Relaxed structures: Fm-3m SrF2(111) on R-3m Ba2NF(0001)

2 cells of SrF2(111) on 2 of Ba2NF(0001), with [10-1] along [11-20]; the film is strained by −2.6% and −2.6% in the plane and +2.5% along its normal. The learned potential PET-MAD placed the film on the substrate, for up to three pairs of terminations. DFT then relaxed up to 6 Å on each side of the interface, with the rest of the substrate held and the rest of the film rigid, and the same atoms of each slab alone.

The interface (16 Ba, 32 F, 8 N and 12 Sr atoms), relaxed in r2SCAN+rVV10:
68
Lattice="-1.9884 3.444 0 -5.9652 -3.444 0 0 0 60.48" pbc="T T F"
F -2.008 -1.155 7.21
Ba -2.05 1.11 8.471
Ba -5.927 1.164 8.564
N -3.991 -0.003 9.955
N -0.01 0.006 10.187
Ba -1.96 -1.127 11.529
Ba -5.99 -1.158 11.571
F -3.977 -2.296 13.431
F -1.988 1.148 13.431
Ba -3.977 0 15.214
Ba 0 0 15.214
N -5.965 -1.148 16.716
N -1.988 -1.148 16.716
Ba -3.977 -2.296 18.218
Ba -1.988 1.148 18.218
F -3.977 0 20.001
F 0 0 20.001
Ba -5.965 -1.148 21.784
Ba -1.988 -1.148 21.784
N -3.977 -2.296 23.286
N -1.988 1.148 23.286
Ba -3.977 0 24.788
Ba 0 0 24.788
F -5.965 -1.148 26.57
F -1.988 -1.148 26.57
Ba -5.977 1.136 28.352
Ba -2.024 1.119 28.391
N -3.971 0.004 29.737
N -2 3.436 30.003
Ba -6.007 -1.175 31.377
Ba -3.989 2.285 31.414
F -2.005 1.137 32.746
F -2.199 -1.27 34.327
F -5.9 -1.11 34.298
Sr -2.084 1.093 35.13
Sr -4.061 -2.344 35.371
F -0.111 -0.064 36.083
F -4.039 -0.036 36.199
F -4.075 -2.352 37.815
F -2.063 1.105 37.773
Sr -0.101 -0.057 38.661
Sr -4.051 -0.042 38.691
F -6.053 -1.198 39.556
F -2.076 -1.198 39.556
F -4.066 -0.049 41.208
F -0.09 -0.049 41.208
Sr -6.054 -1.197 42.091
Sr -2.077 -1.197 42.091
F -4.064 -2.346 42.973
F -2.076 1.098 42.973
F -6.055 -1.197 44.625
F -2.078 -1.197 44.625
Sr -4.066 -2.345 45.508
Sr -2.077 1.099 45.508
F -4.064 -0.05 46.389
F -0.087 -0.05 46.389
F -4.066 -2.345 48.041
F -2.078 1.099 48.041
Sr -4.063 -0.045 48.927
Sr -0.086 -0.045 48.927
F -6.054 -1.198 49.814
F -2.077 -1.198 49.814
F -4.063 -0.051 51.434
F -2.075 3.393 51.434
Sr -6.049 -1.2 52.328
Sr -4.061 2.244 52.328
F -6.052 1.095 53.206
F -2.075 1.095 53.206

The strained slab of Fm-3m SrF2(111) alone (24 F and 12 Sr atoms), relaxed in r2SCAN+rVV10:
36
Lattice="-1.9884 3.444 0 -5.9652 -3.444 0 0 0 32" pbc="T T F"
F -6.057 -1.201 6.593
F -2.08 -1.201 6.593
Sr -4.07 -2.348 7.472
Sr -2.081 1.096 7.472
F -4.069 -0.052 8.366
F -0.092 -0.052 8.366
F -4.07 -2.348 9.984
F -2.082 1.097 9.984
Sr -4.071 -0.051 10.871
Sr -0.095 -0.051 10.871
F -6.059 -1.198 11.758
F -2.083 -1.198 11.758
F -4.073 -0.049 13.409
F -0.096 -0.049 13.409
Sr -6.061 -1.197 14.292
Sr -2.084 -1.197 14.292
F -4.071 -2.346 15.174
F -2.083 1.098 15.174
F -6.061 -1.197 16.826
F -2.085 -1.197 16.826
Sr -4.072 -2.345 17.709
Sr -2.084 1.099 17.709
F -4.071 -0.05 18.591
F -0.094 -0.05 18.591
F -4.073 -2.345 20.242
F -2.085 1.099 20.242
Sr -4.07 -0.045 21.128
Sr -0.093 -0.045 21.128
F -6.061 -1.199 22.015
F -2.084 -1.199 22.015
F -4.07 -0.052 23.635
F -0.093 -0.052 23.635
Sr -6.056 -1.2 24.529
Sr -2.079 -1.2 24.529
F -4.07 -2.349 25.407
F -2.082 1.095 25.407
